Relaxed structures: P-6m2 WC(10-10) on Pm-3m NdCd(100)

9 cells of WC(10-10) on 5 of NdCd(100), with [1-210] along [012]; the film is strained by +0.6% and −1.9% in the plane and +0.4% along its normal. The learned potential PET-MAD placed the film on the substrate, for up to three pairs of terminations. DFT then relaxed up to 6 Å on each side of the interface, with the rest of the substrate held and the rest of the film rigid, and the same atoms of each slab alone.

The interface (45 C, 20 Cd, 20 Nd and 45 W atoms), relaxed in r2SCAN+rVV10:
130
Lattice="3.8227 7.6454 0 -7.6454 3.8227 0 0 0 40.32" pbc="T T F"
Cd -1.906 1.904 6.665
Cd -5.729 5.727 6.665
Cd -1.906 5.727 6.665
Cd 1.917 5.727 6.665
Cd -1.906 9.55 6.665
Nd -3.82 3.816 8.574
Nd 0.003 3.816 8.574
Nd -3.82 7.639 8.574
Nd 0.003 7.639 8.574
Nd -3.82 11.461 8.574
Cd -1.905 1.912 10.601
Cd -5.728 5.735 10.601
Cd -1.905 5.735 10.601
Cd 1.918 5.735 10.601
Cd -1.905 9.557 10.601
Nd 0 0 12.626
Nd -3.823 3.823 12.626
Nd 0 3.823 12.626
Nd -3.823 7.645 12.626
Nd 0 7.645 12.626
Cd -1.911 1.911 14.538
Cd -5.734 5.734 14.538
Cd -1.911 5.734 14.538
Cd 1.911 5.734 14.538
Cd -1.911 9.557 14.538
Nd -0.003 3.824 16.4
Nd -0.003 0.016 16.476
Nd -3.808 3.828 16.468
Nd -3.835 7.643 16.474
Nd 0.003 7.636 16.471
Cd -1.905 2.005 18.343
Cd -5.82 5.749 18.335
Cd -1.821 5.724 18.34
Cd 1.902 5.653 18.335
Cd -1.919 9.559 18.383
Nd 0.009 3.831 20.342
Nd -4.086 3.912 20.48
Nd -3.553 7.551 20.505
Nd 0.093 7.897 20.493
Nd -3.936 11.219 20.505
C -3.814 2.54 22.52
C -6.329 3.88 22.522
C -1.341 7.676 22.522
C -3.854 9.018 22.51
C -1.247 1.293 22.572
C -2.591 5.109 22.563
C 1.222 6.446 22.56
C -5.088 6.457 22.569
C -0.013 3.867 22.671
W 0.633 1.947 23.315
W -1.928 3.218 23.322
W 1.904 4.521 23.319
W -0.661 5.789 23.31
W -1.925 9.602 23.259
W -4.471 4.518 23.39
W -3.201 7.049 23.399
W 3.161 7.054 23.391
W 0.636 8.33 23.39
C -0.645 2.592 25.021
C -3.192 3.862 25.019
C -5.75 5.15 25.028
C 0.618 5.147 25.019
C -1.921 6.411 25.029
C -4.481 7.701 25.021
C 1.898 7.692 25.044
C -0.659 8.965 25.015
C -3.189 10.241 25.015
W -0.009 0.689 25.872
W -2.562 1.961 25.872
W -5.111 3.228 25.866
W 1.26 3.237 25.865
W -1.287 4.502 25.864
W -3.836 5.78 25.874
W 2.535 5.778 25.872
W -0.017 7.049 25.871
W -2.56 8.333 25.867
C -1.287 1.321 27.549
C -3.835 2.595 27.549
C -6.384 3.869 27.549
C -0.013 3.869 27.549
C -2.561 5.144 27.549
C -5.109 6.418 27.549
C 1.262 6.418 27.549
C -1.287 7.692 27.549
C -3.835 8.966 27.549
W 0.623 1.958 28.397
W -1.926 3.232 28.397
W -4.474 4.506 28.397
W 1.897 4.506 28.397
W -0.652 5.781 28.397
W -3.2 7.055 28.397
W 3.171 7.055 28.397
W 0.623 8.329 28.397
W -1.926 9.603 28.397
C -0.654 2.595 30.073
C -3.202 3.869 30.073
C -5.75 5.144 30.073
C 0.621 5.144 30.073
C -1.928 6.418 30.073
C -4.476 7.692 30.073
C 1.895 7.692 30.073
C -0.654 8.966 30.073
C -3.202 10.241 30.073
W -0.015 0.684 30.934
W -2.563 1.958 30.934
W -5.112 3.232 30.934
W 1.259 3.233 30.934
W -1.289 4.507 30.934
W -3.838 5.781 30.934
W 2.534 5.781 30.934
W -0.015 7.055 30.934
W -2.563 8.329 30.934
C -1.29 1.321 32.637
C -3.838 2.595 32.637
C -6.386 3.869 32.637
C -0.015 3.869 32.637
C -2.564 5.143 32.637
C -5.112 6.418 32.637
C 1.259 6.418 32.637
C -1.29 7.692 32.637
C -3.838 8.966 32.637
W 0.623 1.958 33.381
W -1.926 3.232 33.381
W -4.474 4.506 33.381
W 1.897 4.506 33.381
W -0.651 5.78 33.381
W -3.2 7.054 33.381
W 3.171 7.054 33.381
W 0.623 8.329 33.381
W -1.926 9.603 33.381

The strained slab of P-6m2 WC(10-10) alone (45 C and 45 W atoms), relaxed in r2SCAN+rVV10:
90
Lattice="3.8227 7.6454 0 -7.6454 3.8227 0 0 0 24" pbc="T T F"
C -1.286 1.332 6.661
C -3.835 2.606 6.661
C -6.383 3.88 6.661
C -0.012 3.88 6.661
C -2.56 5.154 6.661
C -5.109 6.428 6.661
C 1.262 6.428 6.661
C -1.286 7.703 6.661
C -3.835 8.977 6.661
W 0.625 1.969 7.285
W -1.923 3.243 7.285
W -4.472 4.517 7.285
W 1.899 4.517 7.285
W -0.649 5.792 7.285
W -3.197 7.066 7.285
W 3.174 7.066 7.285
W 0.625 8.34 7.285
W -1.923 9.614 7.285
C -0.649 2.605 8.993
C -3.198 3.879 8.993
C -5.746 5.154 8.993
C 0.625 5.154 8.993
C -1.923 6.428 8.993
C -4.472 7.702 8.993
C 1.899 7.702 8.993
C -0.649 8.976 8.993
C -3.198 10.251 8.993
W -0.012 0.694 9.826
W -2.561 1.968 9.826
W -5.109 3.243 9.826
W 1.262 3.243 9.826
W -1.286 4.517 9.826
W -3.835 5.791 9.826
W 2.536 5.791 9.826
W -0.012 7.065 9.826
W -2.561 8.34 9.826
C -1.286 1.331 11.506
C -3.834 2.606 11.506
C -6.383 3.88 11.506
C -0.011 3.88 11.506
C -2.56 5.154 11.506
C -5.108 6.428 11.506
C 1.263 6.428 11.506
C -1.286 7.703 11.506
C -3.834 8.977 11.506
W 0.624 1.968 12.354
W -1.925 3.243 12.354
W -4.473 4.517 12.354
W 1.898 4.517 12.354
W -0.65 5.791 12.354
W -3.199 7.065 12.354
W 3.172 7.065 12.354
W 0.624 8.339 12.354
W -1.925 9.614 12.354
C -0.652 2.606 14.03
C -3.201 3.88 14.03
C -5.749 5.154 14.03
C 0.622 5.154 14.03
C -1.927 6.428 14.03
C -4.475 7.702 14.03
C 1.896 7.702 14.03
C -0.652 8.977 14.03
C -3.201 10.251 14.03
W -0.014 0.695 14.891
W -2.562 1.969 14.891
W -5.111 3.243 14.891
W 1.261 3.243 14.891
W -1.288 4.517 14.891
W -3.836 5.791 14.891
W 2.535 5.791 14.891
W -0.014 7.066 14.891
W -2.562 8.34 14.891
C -1.288 1.331 16.594
C -3.837 2.605 16.594
C -6.385 3.88 16.594
C -0.014 3.88 16.594
C -2.563 5.154 16.594
C -5.111 6.428 16.594
C 1.26 6.428 16.594
C -1.288 7.702 16.594
C -3.837 8.976 16.594
W 0.624 1.968 17.338
W -1.924 3.242 17.338
W -4.473 4.516 17.338
W 1.898 4.516 17.338
W -0.65 5.791 17.338
W -3.199 7.065 17.338
W 3.172 7.065 17.338
W 0.624 8.339 17.338
W -1.924 9.613 17.338
